Relaxed surfaces of Mg4Te3Se (P-43m)

Miller indices refer to the conventional cell with roughly a = 6.3 Å. A slab's termination, or an adsorbate's site, needn't be the most stable one. Unless it was free, the lattice is the bulk crystal's, which may come from another functional.

A (110) slab (12 Mg, 3 Se and 9 Te atoms), relaxed in r2SCAN+rVV10 with the first 8 atoms held:
24
Lattice="6.3092 0 0 0 8.9225 0 0 0 25.5723" pbc="T T F"
Mg 1.507 4.461 11.621
Te 3.155 2.231 11.72
Te 3.155 6.692 11.72
Mg 1.507 0 11.82
Se 0 0 13.951
Mg 4.802 2.131 13.951
Te 0 4.461 13.951
Mg 4.802 6.791 13.951
Te 3.282 2.304 7.047
Te 3.282 6.619 7.047
Mg 2.08 0 7.793
Mg 1.831 4.461 7.809
Mg 4.746 2.348 9.389
Mg 4.746 6.574 9.389
Te 6.263 0 9.518
Se 6.275 4.461 9.54
Mg 1.425 0 16.166
Te 3.135 2.201 16.18
Te 3.135 6.722 16.18
Mg 1.524 4.461 16.3
Mg 5.197 2.303 17.979
Mg 5.197 6.619 17.979
Se 0.082 4.461 18.4
Te 0.168 0 18.635

A (110) slab (24 Mg, 6 Se and 18 Te atoms), relaxed in r2SCAN+rVV10:
48
Lattice="8.9225 0 0 0 12.6183 0 0 0 27.7038" pbc="T T F"
Te 5.105 2.726 7.421
Te 3.817 9.035 7.421
Mg 6.244 4.699 8.855
Mg 2.679 11.008 8.855
Mg 6.643 1.193 9.124
Mg 2.279 7.502 9.124
Te 0.477 0.192 9.166
Te 8.445 6.501 9.166
Mg 3.09 1.877 9.333
Mg 5.833 8.187 9.333
Se 4.371 6.142 9.793
Se 4.551 12.451 9.793
Te 6.789 3.087 11.486
Te 2.133 9.396 11.486
Te 2.134 3.304 11.58
Mg 8.841 5.048 11.563
Te 6.788 9.613 11.58
Mg 0.081 11.357 11.563
Mg 4.484 4.692 11.837
Mg 4.439 11.001 11.837
Se 0 0.031 13.852
Te 4.358 0.218 13.852
Mg 6.822 1.528 13.852
Mg 1.988 1.686 13.852
Se 0 6.34 13.852
Te 4.565 6.527 13.852
Mg 2.101 7.837 13.852
Mg 6.935 7.995 13.852
Mg 4.484 4.692 15.867
Mg 4.439 11.001 15.867
Te 2.134 3.304 16.123
Mg 8.841 5.048 16.141
Te 6.788 9.613 16.123
Mg 0.081 11.357 16.141
Te 6.789 3.087 16.218
Te 2.133 9.396 16.218
Se 4.371 6.142 17.911
Se 4.551 12.451 17.911
Mg 3.09 1.877 18.371
Mg 5.833 8.187 18.371
Te 0.477 0.192 18.538
Te 8.445 6.501 18.538
Mg 6.643 1.193 18.58
Mg 2.279 7.502 18.58
Mg 6.244 4.699 18.849
Mg 2.679 11.008 18.849
Te 5.105 2.726 20.283
Te 3.817 9.035 20.283

A (331) slab (32 Mg, 8 Se and 24 Te atoms), relaxed in r2SCAN+rVV10 with the first 27 atoms held:
64
Lattice="8.9225 0 0 4.4613 19.4462 0 0 0 24.9264" pbc="T T F"
Mg 2.33 3.65 10.184
Mg 6.593 3.65 10.184
Mg 4.461 13.214 10.248
Se 4.461 5.117 10.529
Te 8.923 5.117 10.529
Te 6.692 14.84 10.529
Te 11.153 14.84 10.529
Mg 8.923 19.401 11.502
Mg 2.33 9.791 11.631
Mg 6.593 9.791 11.631
Mg 4.461 19.355 11.695
Te 2.231 1.535 11.977
Te 6.692 1.535 11.977
Se 4.461 11.258 11.977
Te 8.923 11.258 11.977
Mg 4.461 6.095 12.95
Mg 8.923 6.05 13.143
Mg 6.593 15.932 13.078
Mg 11.252 15.932 13.078
Te 2.231 7.676 13.424
Te 6.692 7.676 13.424
Se 4.461 17.399 13.424
Te 8.923 17.399 13.424
Mg 4.461 12.236 14.397
Mg 2.131 2.627 14.526
Mg 6.791 2.627 14.526
Mg 8.923 12.191 14.59
Te 2.305 2.933 7.467
Te 6.618 2.933 7.467
Te 4.461 12.583 7.506
Se 8.923 12.464 7.642
Mg 4.461 1.415 7.926
Mg 6.769 11.241 7.91
Mg 11.076 11.241 7.91
Mg 8.923 1.679 7.972
Te 4.461 18.516 8.883
Te 2.164 8.709 8.974
Te 6.758 8.709 8.974
Se 8.923 18.512 8.971
Mg 6.792 17.192 9.296
Mg 11.053 17.192 9.296
Mg 4.461 7.332 9.432
Mg 8.923 13.267 10.06
Mg 8.923 7.81 10.49
Se 8.923 4.099 14.742
Te 4.461 4.11 14.771
Te 6.69 13.812 14.787
Te 11.155 13.812 14.787
Mg 4.461 18.551 15.988
Mg 8.923 18.643 16.148
Mg 2.117 8.931 16.222
Mg 6.806 8.931 16.222
Se 8.923 10.286 16.178
Te 4.461 10.334 16.321
Te 2.186 0.687 16.391
Te 6.736 0.687 16.391
Mg 8.923 5.503 16.891
Mg 4.461 5.79 16.972
Mg 6.762 15.506 16.997
Mg 11.083 15.506 16.997
Se 8.923 16.536 17.618
Te 2.15 6.74 17.923
Te 6.773 6.74 17.923
Te 4.461 16.533 17.919

A (100) slab (8 Mg, 2 Se and 6 Te atoms), relaxed in r2SCAN+rVV10 with the first 6 atoms held:
16
Lattice="6.3092 0 0 0 6.3092 0 0 0 26.9383" pbc="T T F"
Te 3.155 0 11.822
Te 0 3.155 11.822
Mg 4.802 1.507 13.469
Mg 1.507 4.802 13.469
Se 0 0 14.976
Te 3.155 3.155 14.976
Te 3.293 3.016 8.53
Se 6.259 0.05 8.855
Mg 1.587 4.722 9.59
Mg 1.552 1.556 10.081
Mg 4.753 4.757 10.081
Mg 1.356 1.501 16.528
Mg 4.809 4.953 16.528
Mg 4.269 2.04 17.765
Te 0.151 3.405 18.141
Te 2.905 6.158 18.141

A (211) slab (16 Mg, 4 Se and 12 Te atoms), relaxed in r2SCAN+rVV10 with the first 12 atoms held:
32
Lattice="8.9225 0 0 0 10.9278 0 0 0 24.6801" pbc="T T F"
Mg 0 2.772 10.909
Te 0 0 11.024
Se 4.461 0 11.024
Mg 4.461 2.611 11.024
Te 2.231 3.643 12.311
Te 6.692 3.643 12.311
Mg 2.131 6.415 12.369
Mg 6.791 6.415 12.369
Mg 4.461 10.058 13.485
Se 0 7.285 13.599
Te 4.461 7.285 13.599
Mg 0 9.896 13.599
Te 6.776 10.767 6.979
Mg 6.812 2.366 7.769
Te 4.278 3.309 8.337
Se 0.048 3.508 8.478
Mg 8.835 5.894 8.951
Mg 4.52 5.829 9.082
Mg 6.562 10.197 9.531
Te 2.223 7.281 9.656
Te 6.682 7.351 9.768
Mg 2.347 9.997 10.077
Te 2.224 10.871 14.925
Mg 6.668 2.639 15.007
Mg 2.292 2.758 15.024
Te 6.551 10.616 15.204
Mg 4.23 5.696 15.945
Mg 0.702 6.246 15.858
Se 4.505 3.297 16.161
Te 0.01 3.683 16.34
Mg 4.022 9.265 16.267
Te 2.717 7.244 17.567
